Relaxed structures: P63/mmc TaS2(0001) on Pm-3n Nb3Sn(100)

15 cells of TaS2(0001) on 5 of Nb3Sn(100), with [7-5-20] along [012]; the film is strained by +0.7% and −3.1% in the plane and +1.1% along its normal. The learned potential PET-MAD placed the film on the substrate, for up to three pairs of terminations. DFT then relaxed up to 6 Å on each side of the interface, with the rest of the substrate held and the rest of the film rigid, and the same atoms of each slab alone.

The interface (75 Nb, 60 S, 25 Sn and 30 Ta atoms), relaxed in r2SCAN+rVV10:
190
Lattice="5.2912 10.5823 0 -10.5823 5.2912 0 0 0 35.84" pbc="T T F"
Sn -2.651 2.638 6.551
Sn -7.942 7.929 6.551
Sn -2.651 7.929 6.551
Sn 2.641 7.929 6.551
Sn -2.651 13.221 6.551
Nb -9.339 5.28 6.85
Nb -4.048 5.28 6.85
Nb 1.244 5.28 6.85
Nb -4.048 10.572 6.85
Nb 1.244 10.572 6.85
Nb -6.545 5.284 6.859
Nb -1.253 5.284 6.859
Nb -6.545 10.575 6.859
Nb -1.253 10.575 6.859
Nb 4.038 10.575 6.859
Nb -0.005 2.642 7.879
Nb -5.296 7.933 7.879
Nb -0.005 7.933 7.879
Nb -5.296 13.224 7.879
Nb -0.005 13.224 7.879
Nb -7.939 3.971 9.245
Nb -2.648 3.971 9.245
Nb -7.939 9.263 9.245
Nb -2.648 9.263 9.245
Nb 2.643 9.263 9.245
Nb -7.938 6.607 9.25
Nb -2.647 6.607 9.25
Nb 2.644 6.607 9.25
Nb -2.647 11.899 9.25
Nb 2.644 11.899 9.25
Sn -5.291 5.288 9.394
Sn 0 5.288 9.394
Sn -5.291 10.58 9.394
Sn 0 10.58 9.394
Sn -5.291 15.871 9.394
Nb -0.003 2.642 10.601
Nb -5.294 7.933 10.601
Nb -0.003 7.934 10.601
Nb -5.294 13.225 10.601
Nb -0.003 13.225 10.601
Sn -2.646 2.646 11.936
Nb -9.26 5.291 11.936
Nb -6.614 5.291 11.936
Nb -3.968 5.291 11.936
Nb -1.323 5.291 11.936
Nb 1.323 5.291 11.936
Sn -7.937 7.937 11.936
Sn -2.646 7.937 11.936
Sn 2.646 7.937 11.936
Nb -6.614 10.582 11.936
Nb -3.968 10.582 11.936
Nb -1.323 10.582 11.936
Nb 1.323 10.582 11.936
Nb 3.968 10.582 11.936
Sn -2.646 13.228 11.936
Nb -0.01 13.219 13.24
Nb -0.007 2.63 13.269
Nb -5.295 7.943 13.269
Nb 0.013 7.942 13.273
Nb -5.3 13.224 13.288
Sn -5.329 5.297 14.498
Nb -2.663 6.64 14.54
Sn 0.03 10.556 14.545
Nb -2.605 3.929 14.594
Sn 0.006 5.297 14.592
Nb -7.974 6.607 14.566
Nb 2.649 6.636 14.62
Nb 2.659 9.239 14.605
Nb -7.916 9.25 14.628
Nb -2.609 9.265 14.575
Sn -5.293 10.592 14.596
Nb -2.692 11.911 14.572
Nb 2.659 11.89 14.582
Nb -2.642 14.539 14.552
Sn -5.296 15.843 14.621
Nb 0.067 2.646 15.924
Nb 0.012 13.164 15.898
Nb -0.01 7.935 16.008
Nb -5.251 7.974 15.971
Nb -5.344 13.196 16.052
Nb -3.714 5.22 16.82
Nb -1.417 10.616 17.03
Nb -6.574 5.218 17.119
Sn -2.626 2.607 17.227
Nb 1.352 5.212 17.212
Sn -7.84 7.853 17.218
Sn -2.621 7.93 17.171
Sn 2.586 8 17.247
Nb -6.616 10.599 17.25
Sn -2.657 13.239 17.154
Nb -9.346 5.219 17.292
Nb -4.118 10.634 17.336
Nb 1.192 10.636 17.282
Nb 4.036 10.669 17.325
Nb -1.102 5.17 17.431
Nb 0.125 2.393 18.538
Nb -5.295 3.199 18.485
Nb -4.866 6.83 18.559
Nb -0.226 8.659 18.655
Nb -5.395 13.341 18.915
S -4.539 11.331 19.859
S -3.902 14.894 19.91
S -1.237 0.868 20.015
S -6.159 5.186 19.961
S -7.856 10.423 19.963
S 0.991 10.523 19.976
S -0.564 4.225 20.073
S -2.144 9.408 20.131
S -1.444 12.525 20.082
S -3.586 3.066 20.22
S -2.985 6.24 20.19
S -8.587 7.329 20.164
S 3.272 8.343 20.185
S -5.405 8.413 20.244
S 0.28 7.083 20.277
Ta -3.35 12.953 21.528
Ta 4.759 9.714 21.606
Ta -6.493 11.822 21.566
Ta 0.092 2.35 21.664
Ta -5.516 3.406 21.693
Ta -7.967 5.539 21.693
Ta -1.616 7.643 21.746
Ta -7.301 8.692 21.713
Ta 1.495 8.698 21.707
Ta -4.025 9.742 21.732
Ta -0.878 10.791 21.706
Ta 2.263 11.849 21.721
Ta -2.381 4.449 21.782
Ta 0.883 5.42 21.781
Ta -4.831 6.581 21.767
S -4.642 11.596 23.137
S -1.136 0.891 23.196
S 3.467 8.301 23.186
S -7.78 10.512 23.222
S -1.55 12.594 23.203
S -3.972 14.664 23.163
S -3.658 3.028 23.308
S -0.472 4.084 23.289
S -6.138 5.166 23.259
S -2.948 6.254 23.313
S -8.608 7.282 23.266
S 0.288 7.255 23.311
S -5.377 8.4 23.304
S -2.186 9.433 23.305
S 0.974 10.466 23.271
S -1.765 2.765 26.233
S -7.409 3.823 26.233
S 1.41 3.823 26.233
S -4.234 4.881 26.233
S -9.878 5.94 26.233
S -1.059 5.94 26.233
S -6.703 6.998 26.233
S 2.115 6.998 26.233
S -3.529 8.056 26.233
S -0.354 9.114 26.233
S -5.998 10.173 26.233
S 2.821 10.173 26.233
S -2.823 11.231 26.233
S 0.351 12.289 26.233
S -5.292 13.347 26.233
Ta 0.115 2.425 27.792
Ta -5.529 3.484 27.792
Ta -2.355 4.542 27.792
Ta -7.998 5.6 27.792
Ta 0.82 5.6 27.792
Ta -4.824 6.658 27.792
Ta -1.649 7.717 27.792
Ta -7.293 8.775 27.792
Ta 1.526 8.775 27.792
Ta -4.118 9.833 27.792
Ta 4.7 9.833 27.792
Ta -0.944 10.891 27.792
Ta -6.587 11.95 27.792
Ta 2.231 11.95 27.792
Ta -3.413 13.008 27.792
S -1.762 2.763 29.364
S -7.406 3.821 29.364
S 1.413 3.821 29.364
S -4.231 4.879 29.364
S -9.875 5.938 29.364
S -1.057 5.938 29.364
S -6.701 6.996 29.364
S 2.118 6.996 29.364
S -3.526 8.054 29.364
S -0.351 9.112 29.364
S -5.995 10.17 29.364
S 2.824 10.17 29.364
S -2.82 11.229 29.364
S 0.354 12.287 29.364
S -5.29 13.345 29.364

The strained slab of P63/mmc TaS2(0001) alone (60 S and 30 Ta atoms), relaxed in r2SCAN+rVV10:
90
Lattice="5.2912 10.5823 0 -10.5823 5.2912 0 0 0 22.4" pbc="T T F"
S -1.172 0.991 6.582
S -3.642 3.108 6.582
S -0.467 4.166 6.581
S -6.111 5.224 6.582
S -2.936 6.282 6.582
S -8.58 7.341 6.582
S 0.239 7.341 6.582
S -5.405 8.399 6.582
S 3.413 8.399 6.582
S -2.231 9.457 6.582
S -7.874 10.515 6.582
S 0.944 10.516 6.582
S -4.7 11.574 6.581
S -1.525 12.632 6.582
S -3.994 14.749 6.582
Ta -5.517 3.443 8.15
Ta -7.987 5.561 8.15
Ta -4.813 6.619 8.15
Ta -1.637 7.677 8.15
Ta -7.281 8.735 8.15
Ta 1.537 8.736 8.15
Ta -4.107 9.794 8.15
Ta 4.712 9.793 8.15
Ta -0.932 10.852 8.15
Ta -6.575 11.909 8.15
Ta -3.401 12.968 8.15
Ta 0.125 2.386 8.15
Ta -2.342 4.501 8.15
Ta 0.831 5.56 8.15
Ta 2.243 11.91 8.15
S -1.173 0.991 9.71
S -3.642 3.108 9.711
S -0.467 4.166 9.711
S -6.111 5.224 9.71
S -2.937 6.282 9.71
S -8.581 7.341 9.71
S 0.238 7.341 9.71
S -5.405 8.399 9.711
S 3.413 8.399 9.71
S -2.231 9.457 9.71
S -7.875 10.515 9.71
S 0.944 10.516 9.71
S -4.7 11.573 9.711
S -1.525 12.632 9.71
S -3.994 14.748 9.71
S -1.758 2.753 12.684
S -7.402 3.811 12.684
S 1.417 3.811 12.684
S -4.227 4.87 12.684
S -9.871 5.928 12.684
S -1.053 5.928 12.684
S -6.697 6.986 12.684
S 2.122 6.986 12.684
S -3.522 8.044 12.684
S -0.347 9.102 12.684
S -5.991 10.161 12.684
S 2.828 10.161 12.684
S -2.816 11.219 12.684
S 0.358 12.277 12.684
S -5.285 13.336 12.684
Ta 0.122 2.413 14.244
Ta -5.522 3.472 14.244
Ta -2.348 4.53 14.244
Ta -7.992 5.588 14.244
Ta 0.827 5.588 14.244
Ta -4.817 6.646 14.244
Ta -1.642 7.705 14.244
Ta -7.286 8.763 14.244
Ta 1.533 8.763 14.244
Ta -4.111 9.821 14.244
Ta 4.707 9.821 14.244
Ta -0.937 10.879 14.244
Ta -6.58 11.938 14.244
Ta 2.238 11.938 14.244
Ta -3.406 12.996 14.244
S -1.755 2.751 15.815
S -7.399 3.809 15.815
S 1.419 3.809 15.815
S -4.224 4.867 15.815
S -9.868 5.926 15.815
S -1.05 5.926 15.815
S -6.694 6.984 15.815
S 2.125 6.984 15.815
S -3.519 8.042 15.815
S -0.344 9.1 15.815
S -5.988 10.159 15.815
S 2.83 10.159 15.815
S -2.814 11.217 15.815
S 0.361 12.275 15.815
S -5.283 13.333 15.815

The interface (75 Nb, 60 S, 25 Sn and 30 Ta atoms), relaxed in r2SCAN+rVV10:
190
Lattice="5.2912 10.5823 0 -10.5823 5.2912 0 0 0 38.4" pbc="T T F"
Nb -0.02 2.636 7.601
Nb -5.311 7.927 7.601
Nb -0.02 7.927 7.601
Nb -5.311 13.218 7.601
Nb -0.02 13.218 7.601
Sn -5.293 5.283 8.586
Sn -0.002 5.283 8.586
Sn -5.293 10.574 8.586
Sn -0.002 10.574 8.586
Sn -5.293 15.865 8.586
Nb -2.649 1.393 8.871
Nb -2.647 3.886 8.859
Nb -7.94 6.684 8.871
Nb -2.649 6.684 8.871
Nb 2.643 6.684 8.871
Nb -7.938 9.177 8.859
Nb -2.647 9.177 8.859
Nb 2.644 9.177 8.859
Nb -2.649 11.975 8.871
Nb -2.647 14.468 8.859
Nb 0.001 2.639 10.038
Nb -5.29 7.93 10.038
Nb 0.001 7.93 10.038
Nb -5.29 13.221 10.038
Nb 0.001 13.221 10.038
Nb -9.259 5.288 11.363
Nb -6.614 5.29 11.362
Nb -3.968 5.288 11.363
Nb -1.322 5.29 11.362
Nb 1.323 5.288 11.363
Nb -6.614 10.581 11.362
Nb -3.968 10.58 11.363
Nb -1.322 10.581 11.362
Nb 1.323 10.58 11.363
Nb 3.969 10.581 11.362
Sn -2.643 2.644 11.479
Sn -7.935 7.935 11.479
Sn -2.643 7.935 11.479
Sn 2.648 7.935 11.479
Sn -2.643 13.226 11.479
Nb -5.291 2.646 12.731
Nb 0 2.646 12.731
Nb -5.291 7.937 12.731
Nb 0 7.937 12.731
Nb -5.291 13.228 12.731
Sn 0 0 14.054
Nb -2.646 1.323 14.054
Nb -7.937 3.968 14.054
Nb -2.646 3.968 14.054
Sn -5.291 5.291 14.054
Sn 0 5.291 14.054
Nb -7.937 6.614 14.054
Nb -2.646 6.614 14.054
Nb 2.646 6.614 14.054
Nb -7.937 9.259 14.054
Nb -2.646 9.259 14.054
Nb 2.646 9.259 14.054
Sn -5.291 10.582 14.054
Sn 0 10.582 14.054
Nb -2.646 11.905 14.054
Nb -0.014 2.648 15.384
Nb -5.302 2.653 15.401
Nb -5.296 7.939 15.418
Nb -0.01 7.946 15.414
Nb -5.286 13.231 15.392
Nb -3.956 5.251 16.624
Nb -1.346 10.583 16.627
Nb 1.295 10.554 16.64
Nb 3.956 10.6 16.644
Sn -2.675 2.618 16.662
Nb -9.263 5.274 16.675
Nb -6.596 5.315 16.652
Nb -1.333 5.27 16.675
Nb 1.298 5.302 16.652
Sn -7.956 7.92 16.694
Sn 2.65 7.956 16.706
Nb -6.606 10.571 16.654
Nb -3.97 10.574 16.709
Sn -2.628 13.224 16.695
Sn -2.658 7.908 16.772
Nb -0.053 2.62 18.069
Nb -0.009 7.883 18.122
Nb -5.329 8.032 18.116
Nb -5.245 13.27 18.052
Nb -5.305 2.655 18.203
Sn -5.258 5.366 19.147
Sn -0.02 10.527 19.135
Nb -8.001 4.008 19.248
Nb -2.669 3.982 19.226
Sn -0.009 5.242 19.24
Nb 2.558 6.624 19.239
Nb -7.891 9.233 19.242
Sn 5.227 10.587 19.177
Nb -2.666 1.384 19.297
Sn -5.318 10.684 19.256
Nb -8.055 6.64 19.45
Nb -2.678 9.315 19.36
Nb -2.528 11.971 19.389
Nb 2.636 9.224 19.517
Nb -2.618 6.695 19.688
S -4.126 8.048 21.493
S -3.174 13.673 21.543
S -3.078 4.833 21.588
S -6.334 5.653 21.611
S -0.974 7.353 21.588
S 1.177 9.825 21.645
S -2.118 10.507 21.585
S 0.083 13.035 21.569
S -2.007 1.724 21.655
S -9.41 6.383 21.686
S 2.196 6.625 21.697
S -7.37 8.805 21.66
S 4.232 9.137 21.661
S 0.079 4.203 21.79
S -5.242 11.247 21.811
Ta -1.685 12.428 23.145
Ta -0.633 0.406 23.248
Ta -4.924 4.303 23.173
Ta -8.073 4.974 23.22
Ta -2.765 6.768 23.17
Ta -5.907 7.49 23.181
Ta -0.649 9.22 23.187
Ta 1.433 11.744 23.196
Ta -1.703 3.606 23.283
Ta 0.369 6.094 23.285
Ta -9.125 8.2 23.327
Ta 2.498 8.529 23.287
Ta -3.844 9.899 23.258
Ta -6.994 10.642 23.33
Ta -4.914 13.164 23.253
S -3.148 4.916 24.734
S -6.287 5.607 24.735
S -2.033 10.555 24.713
S 0.046 13.027 24.744
S -3.081 13.685 24.737
S -2.064 1.701 24.767
S -9.438 6.278 24.804
S 2.169 6.668 24.827
S -1.039 7.399 24.779
S -4.151 8.026 24.758
S -7.295 8.738 24.809
S 4.287 9.143 24.819
S 1.09 9.868 24.767
S -5.183 11.258 24.839
S 0.048 4.212 24.87
S -0.232 2.339 27.747
S -3.406 3.045 27.747
S -6.581 3.75 27.747
S 1.885 4.809 27.747
S -1.29 5.514 27.747
S -4.465 6.22 27.747
S -7.639 6.925 27.747
S 0.827 7.983 27.747
S -2.348 8.689 27.747
S -5.523 9.394 27.747
S 2.943 10.452 27.747
S -0.232 11.158 27.747
S -3.406 11.863 27.747
S -6.581 12.569 27.747
S -4.465 15.038 27.747
Ta -0.571 0.46 29.306
Ta -1.63 3.634 29.306
Ta -4.804 4.34 29.306
Ta -7.979 5.045 29.306
Ta 0.487 6.104 29.306
Ta -2.688 6.809 29.306
Ta -5.862 7.515 29.306
Ta -9.037 8.22 29.306
Ta 2.603 8.573 29.306
Ta -0.571 9.278 29.306
Ta -3.746 9.984 29.306
Ta -6.921 10.689 29.306
Ta 1.545 11.747 29.306
Ta -1.63 12.453 29.306
Ta -4.804 13.158 29.306
S -0.234 2.337 30.878
S -3.409 3.042 30.878
S -6.583 3.747 30.878
S 1.882 4.806 30.878
S -1.292 5.511 30.878
S -4.467 6.217 30.878
S -7.642 6.922 30.878
S 0.824 7.98 30.878
S -2.35 8.686 30.878
S -5.525 9.391 30.878
S 2.941 10.45 30.878
S -0.234 11.155 30.878
S -3.409 11.861 30.878
S -6.583 12.566 30.878
S -4.467 15.035 30.878
